Relaxed structures from a DFT study of PH3 adsorbed on bare Ta(110)

They can include metastable forms and reference structures, such as a clean host or a free molecule. Learned potentials proposed many of the starting structures, and made any amorphous part.

A slab (H3PTa64), relaxed in r2SCAN+rVV10 with the first 32 atoms held:
68
Lattice="11.4097 0 0 -3.8032 10.7572 0 0 0 24" pbc="T T F"
Ta 0.951 1.345 5
Ta 3.803 1.345 5
Ta 6.656 1.345 5
Ta 9.508 1.345 5
Ta 0 4.034 5
Ta 2.852 4.034 5
Ta 5.705 4.034 5
Ta 8.557 4.034 5
Ta -0.951 6.723 5
Ta 1.902 6.723 5
Ta 4.754 6.723 5
Ta 7.606 6.723 5
Ta -1.902 9.412 5
Ta 0.951 9.412 5
Ta 3.803 9.412 5
Ta 6.656 9.412 5
Ta 0 0 7.329
Ta 2.852 0 7.329
Ta 5.705 0 7.329
Ta 8.557 0 7.329
Ta -0.951 2.689 7.329
Ta 1.902 2.689 7.329
Ta 4.754 2.689 7.329
Ta 7.606 2.689 7.329
Ta -1.902 5.379 7.329
Ta 0.951 5.379 7.329
Ta 3.803 5.379 7.329
Ta 6.656 5.379 7.329
Ta -2.852 8.068 7.329
Ta 0 8.068 7.329
Ta 2.852 8.068 7.329
Ta 5.705 8.068 7.329
Ta 0.937 1.332 9.612
Ta 6.659 1.343 9.642
Ta 9.498 1.341 9.622
Ta -0.948 6.721 9.649
Ta 4.761 6.741 9.612
Ta 7.612 6.725 9.643
Ta -1.901 9.408 9.644
Ta 3.803 9.423 9.622
Ta 6.649 9.417 9.634
Ta 3.809 1.335 9.658
Ta 0.012 4.04 9.662
Ta 2.862 4.028 9.69
Ta 5.716 4.032 9.658
Ta 8.562 4.033 9.658
Ta 1.9 6.71 9.662
Ta 0.953 9.409 9.658
Ta 5.742 0.005 11.904
Ta 8.556 0 11.872
Ta 1.803 2.54 11.938
Ta 7.615 2.653 11.904
Ta 10.41 2.715 11.882
Ta -1.903 5.426 11.885
Ta 6.716 5.36 11.881
Ta 3.912 5.523 11.937
Ta -0.046 8.054 11.885
Ta 2.812 8.107 11.881
Ta 5.71 8.085 11.879
Ta 8.541 8.08 11.894
Ta -0.914 10.707 11.882
Ta 7.591 10.746 11.879
Ta 4.79 2.664 11.953
Ta 1.055 5.305 12.056
H 0.385 3.572 12.97
H 2.463 6.515 12.971
P 3.088 3.868 13.533
H 2.99 3.937 14.945

A slab (H3PTa64), relaxed in r2SCAN+rVV10 with the first 32 atoms held:
68
Lattice="11.4097 0 0 -3.8032 10.7572 0 0 0 24" pbc="T T F"
Ta 0.951 1.345 5
Ta 3.803 1.345 5
Ta 6.656 1.345 5
Ta 9.508 1.345 5
Ta 0 4.034 5
Ta 2.852 4.034 5
Ta 5.705 4.034 5
Ta 8.557 4.034 5
Ta -0.951 6.723 5
Ta 1.902 6.723 5
Ta 4.754 6.723 5
Ta 7.606 6.723 5
Ta -1.902 9.412 5
Ta 0.951 9.412 5
Ta 3.803 9.412 5
Ta 6.656 9.412 5
Ta 0 0 7.329
Ta 2.852 0 7.329
Ta 5.705 0 7.329
Ta 8.557 0 7.329
Ta -0.951 2.689 7.329
Ta 1.902 2.689 7.329
Ta 4.754 2.689 7.329
Ta 7.606 2.689 7.329
Ta -1.902 5.379 7.329
Ta 0.951 5.379 7.329
Ta 3.803 5.379 7.329
Ta 6.656 5.379 7.329
Ta -2.852 8.068 7.329
Ta 0 8.068 7.329
Ta 2.852 8.068 7.329
Ta 5.705 8.068 7.329
Ta 0.943 1.346 9.646
Ta 3.788 1.331 9.615
Ta 6.646 1.325 9.61
Ta -0.941 6.744 9.61
Ta 1.917 6.738 9.615
Ta 4.762 6.723 9.646
Ta -1.909 9.42 9.644
Ta 0.951 9.413 9.631
Ta 3.811 9.406 9.644
Ta 9.508 1.347 9.669
Ta -0.002 4.033 9.653
Ta 2.853 4.034 9.668
Ta 5.707 4.035 9.653
Ta 8.557 4.034 9.696
Ta 7.606 6.721 9.669
Ta 6.656 9.412 9.652
Ta 0.012 0.024 11.896
Ta 2.855 0.004 11.885
Ta 7.502 2.527 11.943
Ta 1.903 2.637 11.895
Ta 4.684 2.693 11.859
Ta 1.023 5.374 11.858
Ta 3.805 5.43 11.896
Ta -1.796 5.54 11.943
Ta 5.695 8.042 11.896
Ta -0.001 8.097 11.878
Ta 2.852 8.062 11.885
Ta 8.519 8.117 11.889
Ta 1.904 10.726 11.878
Ta 4.794 10.706 11.889
Ta -0.973 2.76 12.003
Ta 6.68 5.307 12.004
H 6.039 3.583 12.924
H -0.332 4.485 12.923
P 8.558 4.033 13.54
H 8.558 4.035 14.958

A slab (H3PTa64), relaxed in r2SCAN+rVV10 with the first 32 atoms held:
68
Lattice="11.4097 0 0 -3.8032 10.7572 0 0 0 24" pbc="T T F"
Ta 0.951 1.345 5
Ta 3.803 1.345 5
Ta 6.656 1.345 5
Ta 9.508 1.345 5
Ta 0 4.034 5
Ta 2.852 4.034 5
Ta 5.705 4.034 5
Ta 8.557 4.034 5
Ta -0.951 6.723 5
Ta 1.902 6.723 5
Ta 4.754 6.723 5
Ta 7.606 6.723 5
Ta -1.902 9.412 5
Ta 0.951 9.412 5
Ta 3.803 9.412 5
Ta 6.656 9.412 5
Ta 0 0 7.329
Ta 2.852 0 7.329
Ta 5.705 0 7.329
Ta 8.557 0 7.329
Ta -0.951 2.689 7.329
Ta 1.902 2.689 7.329
Ta 4.754 2.689 7.329
Ta 7.606 2.689 7.329
Ta -1.902 5.379 7.329
Ta 0.951 5.379 7.329
Ta 3.803 5.379 7.329
Ta 6.656 5.379 7.329
Ta -2.852 8.068 7.329
Ta 0 8.068 7.329
Ta 2.852 8.068 7.329
Ta 5.705 8.068 7.329
Ta 0.951 1.339 9.644
Ta 9.502 1.349 9.634
Ta 6.656 1.355 9.623
Ta -0.014 4.021 9.612
Ta 5.707 4.032 9.643
Ta 8.547 4.03 9.623
Ta -1.899 9.411 9.649
Ta 3.811 9.43 9.612
Ta 6.661 9.414 9.644
Ta 3.806 1.341 9.658
Ta 2.858 4.025 9.658
Ta -0.939 6.729 9.661
Ta 1.911 6.716 9.69
Ta 4.765 6.721 9.658
Ta 7.611 6.722 9.658
Ta 0.949 9.399 9.662
Ta 5.665 0.037 11.881
Ta 8.563 0.018 11.879
Ta 11.393 0.012 11.894
Ta 1.939 2.639 11.882
Ta 4.791 2.693 11.904
Ta 7.605 2.69 11.872
Ta 10.444 2.678 11.878
Ta 0.853 5.229 11.937
Ta 6.665 5.343 11.904
Ta 9.46 5.404 11.882
Ta 5.765 8.049 11.882
Ta -2.854 8.114 11.885
Ta 2.96 8.21 11.937
Ta -0.995 10.743 11.885
Ta 3.839 5.354 11.953
Ta 0.104 7.994 12.058
H -0.566 6.262 12.972
H 1.514 9.203 12.971
P 2.136 6.558 13.534
H 2.036 6.628 14.946

A slab (H3PTa64), relaxed in r2SCAN+rVV10 with the first 32 atoms held:
68
Lattice="11.4097 0 0 -3.8032 10.7572 0 0 0 24" pbc="T T F"
Ta 0.951 1.345 5
Ta 3.803 1.345 5
Ta 6.656 1.345 5
Ta 9.508 1.345 5
Ta 0 4.034 5
Ta 2.852 4.034 5
Ta 5.705 4.034 5
Ta 8.557 4.034 5
Ta -0.951 6.723 5
Ta 1.902 6.723 5
Ta 4.754 6.723 5
Ta 7.606 6.723 5
Ta -1.902 9.412 5
Ta 0.951 9.412 5
Ta 3.803 9.412 5
Ta 6.656 9.412 5
Ta 0 0 7.329
Ta 2.852 0 7.329
Ta 5.705 0 7.329
Ta 8.557 0 7.329
Ta -0.951 2.689 7.329
Ta 1.902 2.689 7.329
Ta 4.754 2.689 7.329
Ta 7.606 2.689 7.329
Ta -1.902 5.379 7.329
Ta 0.951 5.379 7.329
Ta 3.803 5.379 7.329
Ta 6.656 5.379 7.329
Ta -2.852 8.068 7.329
Ta 0 8.068 7.329
Ta 2.852 8.068 7.329
Ta 5.705 8.068 7.329
Ta 0.944 1.336 9.624
Ta 6.652 1.344 9.649
Ta 9.502 1.343 9.646
Ta -0.954 6.724 9.648
Ta 4.762 6.734 9.624
Ta 7.614 6.729 9.63
Ta -1.913 9.408 9.626
Ta 3.798 9.416 9.639
Ta 6.654 9.412 9.625
Ta 3.804 1.356 9.665
Ta -0.006 4.04 9.661
Ta 2.847 4.041 9.674
Ta 5.701 4.025 9.661
Ta 8.556 4.034 9.653
Ta 1.897 6.731 9.666
Ta 0.941 9.421 9.655
Ta 5.747 0.009 11.879
Ta 1.815 2.599 11.943
Ta 7.621 2.639 11.881
Ta 10.414 2.717 11.882
Ta 6.712 5.347 11.875
Ta 9.486 5.405 11.903
Ta 3.891 5.479 11.939
Ta -0.056 8.08 11.887
Ta 2.799 8.097 11.93
Ta 5.699 8.089 11.873
Ta 8.531 8.08 11.881
Ta -0.935 10.739 11.88
Ta 4.757 10.735 11.89
Ta 7.585 10.744 11.874
Ta 0.937 5.402 12.007
Ta 4.669 2.746 12.058
H 3.267 1.561 12.961
H 5.334 4.472 12.953
H 1.321 7.167 12.993
P 2.63 4.199 13.582

A slab (H3PTa64), relaxed in r2SCAN+rVV10 with the first 32 atoms held:
68
Lattice="11.4097 0 0 -3.8032 10.7572 0 0 0 24" pbc="T T F"
Ta 0.951 1.345 5
Ta 3.803 1.345 5
Ta 6.656 1.345 5
Ta 9.508 1.345 5
Ta 0 4.034 5
Ta 2.852 4.034 5
Ta 5.705 4.034 5
Ta 8.557 4.034 5
Ta -0.951 6.723 5
Ta 1.902 6.723 5
Ta 4.754 6.723 5
Ta 7.606 6.723 5
Ta -1.902 9.412 5
Ta 0.951 9.412 5
Ta 3.803 9.412 5
Ta 6.656 9.412 5
Ta 0 0 7.329
Ta 2.852 0 7.329
Ta 5.705 0 7.329
Ta 8.557 0 7.329
Ta -0.951 2.689 7.329
Ta 1.902 2.689 7.329
Ta 4.754 2.689 7.329
Ta 7.606 2.689 7.329
Ta -1.902 5.379 7.329
Ta 0.951 5.379 7.329
Ta 3.803 5.379 7.329
Ta 6.656 5.379 7.329
Ta -2.852 8.068 7.329
Ta 0 8.068 7.329
Ta 2.852 8.068 7.329
Ta 5.705 8.068 7.329
Ta 3.796 1.344 9.65
Ta 9.524 1.338 9.611
Ta -0.003 4.032 9.643
Ta 2.849 4.041 9.641
Ta -0.956 6.717 9.645
Ta 4.746 6.729 9.643
Ta 7.609 6.731 9.647
Ta -1.898 9.412 9.645
Ta 0.954 9.417 9.645
Ta 3.803 9.415 9.644
Ta 0.949 1.343 9.655
Ta 6.637 1.351 9.651
Ta 5.69 4.043 9.659
Ta 8.544 4.055 9.65
Ta 1.897 6.723 9.651
Ta 6.66 9.415 9.653
H 8.963 1.738 11.344
Ta 5.676 0.033 11.868
Ta 1.935 2.7 11.897
Ta 4.688 2.715 11.924
Ta 0.935 5.351 11.887
Ta 3.753 5.414 11.89
Ta 6.607 5.439 11.909
Ta 9.465 5.386 11.886
Ta -2.816 8.059 11.894
Ta 0.009 8.062 11.879
Ta 2.876 8.096 11.889
Ta 5.7 8.065 11.893
Ta -3.759 10.734 11.901
Ta -0.928 10.725 11.902
Ta -0.886 2.708 11.99
Ta 7.461 2.811 11.985
Ta 4.771 10.694 11.98
P 9.068 1.822 13.881
H 8.62 0.396 14.033
H 7.629 2.336 13.965

A slab (H3PTa64), relaxed in r2SCAN+rVV10 with the first 32 atoms held:
68
Lattice="11.4097 0 0 -3.8032 10.7572 0 0 0 24" pbc="T T F"
Ta 0.951 1.345 5
Ta 3.803 1.345 5
Ta 6.656 1.345 5
Ta 9.508 1.345 5
Ta 0 4.034 5
Ta 2.852 4.034 5
Ta 5.705 4.034 5
Ta 8.557 4.034 5
Ta -0.951 6.723 5
Ta 1.902 6.723 5
Ta 4.754 6.723 5
Ta 7.606 6.723 5
Ta -1.902 9.412 5
Ta 0.951 9.412 5
Ta 3.803 9.412 5
Ta 6.656 9.412 5
Ta 0 0 7.329
Ta 2.852 0 7.329
Ta 5.705 0 7.329
Ta 8.557 0 7.329
Ta -0.951 2.689 7.329
Ta 1.902 2.689 7.329
Ta 4.754 2.689 7.329
Ta 7.606 2.689 7.329
Ta -1.902 5.379 7.329
Ta 0.951 5.379 7.329
Ta 3.803 5.379 7.329
Ta 6.656 5.379 7.329
Ta -2.852 8.068 7.329
Ta 0 8.068 7.329
Ta 2.852 8.068 7.329
Ta 5.705 8.068 7.329
Ta 0.955 1.344 9.635
Ta 3.799 1.34 9.648
Ta 9.507 1.343 9.637
Ta 6.657 1.351 9.643
Ta -0.003 4.037 9.642
Ta 2.859 4.031 9.645
Ta 8.554 4.038 9.646
Ta -1.898 9.421 9.63
Ta 3.792 9.428 9.648
Ta 6.652 9.412 9.65
Ta 5.709 4.036 9.654
Ta -0.962 6.731 9.65
Ta 1.886 6.725 9.655
Ta 4.752 6.725 9.674
Ta 7.603 6.725 9.654
Ta 0.946 9.415 9.662
Ta 0.01 0.001 11.865
Ta 2.808 0.013 11.888
Ta 5.663 0.045 11.916
Ta 8.512 0.04 11.875
Ta 4.81 2.647 11.874
Ta 1.935 2.723 11.905
Ta 7.645 2.69 11.888
Ta 10.452 2.663 11.877
Ta -1.876 5.343 11.889
Ta 0.89 5.426 11.866
Ta 6.677 5.403 11.922
Ta -2.849 8.08 11.908
Ta -0.064 8.1 11.919
Ta 5.703 8.068 11.942
Ta 3.801 5.301 11.957
Ta 2.746 8.163 11.976
H 2.259 4.427 12.959
H 7.138 7.098 12.957
P 4.234 7.045 13.727
H 2.921 7.865 13.909

A slab (H3PTa64), relaxed in r2SCAN+rVV10 with the first 32 atoms held:
68
Lattice="11.4097 0 0 -3.8032 10.7572 0 0 0 24" pbc="T T F"
Ta 0.951 1.345 5
Ta 3.803 1.345 5
Ta 6.656 1.345 5
Ta 9.508 1.345 5
Ta 0 4.034 5
Ta 2.852 4.034 5
Ta 5.705 4.034 5
Ta 8.557 4.034 5
Ta -0.951 6.723 5
Ta 1.902 6.723 5
Ta 4.754 6.723 5
Ta 7.606 6.723 5
Ta -1.902 9.412 5
Ta 0.951 9.412 5
Ta 3.803 9.412 5
Ta 6.656 9.412 5
Ta 0 0 7.329
Ta 2.852 0 7.329
Ta 5.705 0 7.329
Ta 8.557 0 7.329
Ta -0.951 2.689 7.329
Ta 1.902 2.689 7.329
Ta 4.754 2.689 7.329
Ta 7.606 2.689 7.329
Ta -1.902 5.379 7.329
Ta 0.951 5.379 7.329
Ta 3.803 5.379 7.329
Ta 6.656 5.379 7.329
Ta -2.852 8.068 7.329
Ta 0 8.068 7.329
Ta 2.852 8.068 7.329
Ta 5.705 8.068 7.329
Ta 6.658 1.343 9.636
Ta 9.51 1.337 9.632
Ta 3.814 1.354 9.619
Ta 2.859 4.036 9.638
Ta 5.696 4.033 9.64
Ta 8.533 4.008 9.589
Ta 4.753 6.726 9.65
Ta 0.965 9.425 9.619
Ta 3.811 9.408 9.644
Ta 6.658 9.419 9.649
Ta 0.957 1.349 9.66
Ta -0.007 4.04 9.669
Ta -0.949 6.723 9.692
Ta 1.903 6.72 9.66
Ta 7.605 6.731 9.668
Ta -1.903 9.41 9.661
Ta 2.839 0.042 11.878
Ta 5.733 0.008 11.886
Ta 8.547 0.008 11.882
Ta 11.354 0.017 11.889
Ta -0.905 2.673 11.925
Ta 1.953 2.714 11.883
Ta 4.771 2.66 11.887
Ta 7.61 2.686 11.886
Ta 9.334 5.223 11.884
Ta 3.812 5.352 11.895
Ta 6.581 5.403 11.879
Ta 2.898 8.04 11.887
Ta 5.721 8.103 11.891
Ta 0.091 8.183 11.948
Ta 0.92 5.383 11.993
Ta -2.777 8.075 12.002
H 0.569 3.634 12.986
H -1.364 9.21 12.956
P -0.913 6.585 13.521
H -0.959 6.631 14.937

A slab (H3PTa64), relaxed in r2SCAN+rVV10 with the first 32 atoms held:
68
Lattice="11.4097 0 0 -3.8032 10.7572 0 0 0 24" pbc="T T F"
Ta 0.951 1.345 5
Ta 3.803 1.345 5
Ta 6.656 1.345 5
Ta 9.508 1.345 5
Ta 0 4.034 5
Ta 2.852 4.034 5
Ta 5.705 4.034 5
Ta 8.557 4.034 5
Ta -0.951 6.723 5
Ta 1.902 6.723 5
Ta 4.754 6.723 5
Ta 7.606 6.723 5
Ta -1.902 9.412 5
Ta 0.951 9.412 5
Ta 3.803 9.412 5
Ta 6.656 9.412 5
Ta 0 0 7.329
Ta 2.852 0 7.329
Ta 5.705 0 7.329
Ta 8.557 0 7.329
Ta -0.951 2.689 7.329
Ta 1.902 2.689 7.329
Ta 4.754 2.689 7.329
Ta 7.606 2.689 7.329
Ta -1.902 5.379 7.329
Ta 0.951 5.379 7.329
Ta 3.803 5.379 7.329
Ta 6.656 5.379 7.329
Ta -2.852 8.068 7.329
Ta 0 8.068 7.329
Ta 2.852 8.068 7.329
Ta 5.705 8.068 7.329
Ta 6.656 1.344 9.649
Ta 9.513 1.344 9.643
Ta 0.958 1.352 9.648
Ta -0.024 4.037 9.645
Ta 8.547 4.037 9.649
Ta 1.891 6.745 9.645
Ta 4.749 6.714 9.648
Ta 7.608 6.728 9.638
Ta -1.905 9.41 9.638
Ta 0.945 9.421 9.649
Ta 3.805 9.408 9.643
Ta 6.661 9.409 9.634
Ta 3.809 1.345 9.651
Ta 2.846 4.038 9.679
Ta 5.705 4.027 9.652
Ta -0.959 6.729 9.664
Ta 0.01 0.008 11.867
Ta 2.879 0.013 11.904
Ta 7.66 2.641 11.876
Ta 4.758 2.687 11.945
Ta 10.42 2.731 11.881
Ta 6.65 5.348 11.906
Ta 9.421 5.411 11.922
Ta -0.06 8.137 11.922
Ta 2.8 8.091 11.881
Ta 5.701 8.055 11.866
Ta 8.527 8.09 11.883
Ta 1.964 10.723 11.877
Ta 4.784 10.734 11.887
Ta 1.883 2.682 11.953
Ta 3.803 5.397 11.953
Ta 0.812 5.476 11.954
H 3.291 1.682 12.968
H 5.214 4.404 12.971
P 2.28 4.436 13.751
H 1.013 5.333 13.89

A slab (H3PTa64), relaxed in rev-vdW-DF2 with the first 32 atoms held:
68
Lattice="11.4314 0 0 -3.8105 10.7776 0 0 0 24.0456" pbc="T T F"
Ta 0.953 1.348 5.009
Ta 3.81 1.348 5.009
Ta 6.669 1.348 5.009
Ta 9.526 1.348 5.009
Ta 0 4.042 5.009
Ta 2.857 4.042 5.009
Ta 5.716 4.042 5.009
Ta 8.573 4.042 5.009
Ta -0.953 6.736 5.009
Ta 1.906 6.736 5.009
Ta 4.763 6.736 5.009
Ta 7.621 6.736 5.009
Ta -1.906 9.43 5.009
Ta 0.953 9.43 5.009
Ta 3.81 9.43 5.009
Ta 6.669 9.43 5.009
Ta 0 0 7.343
Ta 2.857 0 7.343
Ta 5.716 0 7.343
Ta 8.573 0 7.343
Ta -0.953 2.694 7.343
Ta 1.906 2.694 7.343
Ta 4.763 2.694 7.343
Ta 7.621 2.694 7.343
Ta -1.906 5.389 7.343
Ta 0.953 5.389 7.343
Ta 3.81 5.389 7.343
Ta 6.669 5.389 7.343
Ta -2.857 8.083 7.343
Ta 0 8.083 7.343
Ta 2.857 8.083 7.343
Ta 5.716 8.083 7.343
Ta 0.949 1.341 9.643
Ta 4.769 6.744 9.644
Ta 7.629 6.74 9.647
Ta -1.915 9.424 9.643
Ta 6.668 9.429 9.643
Ta 6.662 1.348 9.672
Ta 9.52 1.346 9.664
Ta 3.814 1.358 9.685
Ta -0.005 4.048 9.677
Ta 2.852 4.048 9.696
Ta 5.714 4.031 9.681
Ta 8.573 4.042 9.671
Ta -0.953 6.735 9.667
Ta 1.901 6.742 9.686
Ta 0.943 9.438 9.674
Ta 3.806 9.434 9.657
Ta 5.752 0.005 11.899
Ta 7.635 2.649 11.899
Ta 10.441 2.72 11.897
Ta 6.727 5.355 11.897
Ta 9.51 5.415 11.917
Ta -0.055 8.095 11.906
Ta 2.812 8.105 11.946
Ta 5.71 8.098 11.887
Ta 8.55 8.093 11.898
Ta -0.935 10.76 11.9
Ta 4.768 10.752 11.905
Ta 7.604 10.767 11.889
Ta 1.824 2.612 11.96
Ta 0.944 5.409 12.017
Ta 3.895 5.48 11.957
Ta 4.691 2.742 12.072
H 3.271 1.574 12.989
H 5.337 4.479 12.983
H 1.327 7.176 13.016
P 2.628 4.213 13.63

A slab (H3PTa64), relaxed in vdW-DF2 with the first 32 atoms held:
68
Lattice="11.7143 0 0 -3.9048 11.0444 0 0 0 24.6408" pbc="T T F"
Ta 0.976 1.381 5.133
Ta 3.905 1.381 5.133
Ta 6.834 1.381 5.133
Ta 9.762 1.381 5.133
Ta 0 4.142 5.133
Ta 2.928 4.142 5.133
Ta 5.857 4.142 5.133
Ta 8.786 4.142 5.133
Ta -0.976 6.902 5.133
Ta 1.953 6.902 5.133
Ta 4.881 6.902 5.133
Ta 7.809 6.902 5.133
Ta -1.953 9.663 5.133
Ta 0.976 9.663 5.133
Ta 3.905 9.663 5.133
Ta 6.834 9.663 5.133
Ta 0 0 7.525
Ta 2.928 0 7.525
Ta 5.857 0 7.525
Ta 8.786 0 7.525
Ta -0.976 2.761 7.525
Ta 1.953 2.761 7.525
Ta 4.881 2.761 7.525
Ta 7.809 2.761 7.525
Ta -1.953 5.523 7.525
Ta 0.976 5.523 7.525
Ta 3.905 5.523 7.525
Ta 6.834 5.523 7.525
Ta -2.928 8.283 7.525
Ta 0 8.283 7.525
Ta 2.928 8.283 7.525
Ta 5.857 8.283 7.525
Ta 0.974 1.377 9.883
Ta 3.907 1.393 9.92
Ta 6.828 1.38 9.904
Ta 9.758 1.378 9.901
Ta -0.006 4.148 9.917
Ta 5.855 4.131 9.916
Ta 8.784 4.143 9.912
Ta 2.92 4.151 9.934
Ta -0.98 6.904 9.905
Ta 1.948 6.91 9.922
Ta 4.886 6.909 9.883
Ta 7.816 6.907 9.889
Ta -1.964 9.66 9.886
Ta 0.963 9.672 9.913
Ta 3.902 9.664 9.895
Ta 6.833 9.661 9.885
Ta 5.903 0.01 12.18
Ta 11.705 0.002 12.176
Ta 7.823 2.703 12.182
Ta 10.699 2.791 12.183
Ta 6.885 5.481 12.189
Ta 9.74 5.553 12.206
Ta -0.069 8.308 12.193
Ta 2.878 8.303 12.233
Ta 5.838 8.285 12.175
Ta 8.757 8.298 12.187
Ta -0.957 11.038 12.192
Ta 4.892 11.009 12.191
Ta 1.869 2.696 12.262
Ta 4.822 2.797 12.343
Ta 0.948 5.562 12.301
Ta 3.982 5.607 12.258
H 3.343 1.631 13.264
H 5.455 4.592 13.261
H 1.341 7.382 13.294
P 2.632 4.364 13.957

A slab (H3PTa64), relaxed in RPBE with the first 32 atoms held:
68
Lattice="11.5683 0 0 -3.8561 10.9067 0 0 0 24.3336" pbc="T T F"
Ta 0.964 1.364 5.069
Ta 3.856 1.364 5.069
Ta 6.748 1.364 5.069
Ta 9.64 1.364 5.069
Ta 0 4.09 5.069
Ta 2.892 4.09 5.069
Ta 5.784 4.09 5.069
Ta 8.676 4.09 5.069
Ta -0.964 6.816 5.069
Ta 1.928 6.816 5.069
Ta 4.82 6.816 5.069
Ta 7.712 6.816 5.069
Ta -1.928 9.543 5.069
Ta 0.964 9.543 5.069
Ta 3.856 9.543 5.069
Ta 6.748 9.543 5.069
Ta 0 0 7.431
Ta 2.892 0 7.431
Ta 5.784 0 7.431
Ta 8.676 0 7.431
Ta -0.964 2.726 7.431
Ta 1.928 2.726 7.431
Ta 4.82 2.726 7.431
Ta 7.712 2.726 7.431
Ta -1.928 5.454 7.431
Ta 0.964 5.454 7.431
Ta 3.856 5.454 7.431
Ta 6.748 5.454 7.431
Ta -2.892 8.18 7.431
Ta 0 8.18 7.431
Ta 2.892 8.18 7.431
Ta 5.784 8.18 7.431
Ta 0.959 1.355 9.757
Ta 3.858 1.376 9.799
Ta 6.744 1.363 9.782
Ta 9.634 1.362 9.781
Ta -0.004 4.095 9.796
Ta 2.886 4.097 9.806
Ta 5.78 4.08 9.796
Ta 8.674 4.09 9.79
Ta -0.965 6.816 9.782
Ta 1.926 6.823 9.8
Ta 4.827 6.827 9.757
Ta 7.721 6.821 9.766
Ta -1.937 9.538 9.762
Ta 3.851 9.546 9.774
Ta 6.747 9.542 9.761
Ta 0.955 9.552 9.791
Ta 5.825 0.013 12.03
Ta 7.72 2.676 12.031
Ta 10.561 2.755 12.033
Ta 6.8 5.418 12.031
Ta -0.05 8.187 12.04
Ta 5.773 8.195 12.022
Ta 8.655 8.191 12.031
Ta -0.943 10.892 12.034
Ta 4.823 10.881 12.041
Ta 7.693 10.9 12.024
Ta 1.843 2.641 12.1
Ta 3.943 5.548 12.096
Ta 9.625 5.482 12.05
Ta 2.84 8.204 12.081
Ta 4.733 2.783 12.21
Ta 0.965 5.473 12.159
H 3.292 1.596 13.121
H 5.392 4.545 13.117
H 1.338 7.266 13.151
P 2.666 4.258 13.765
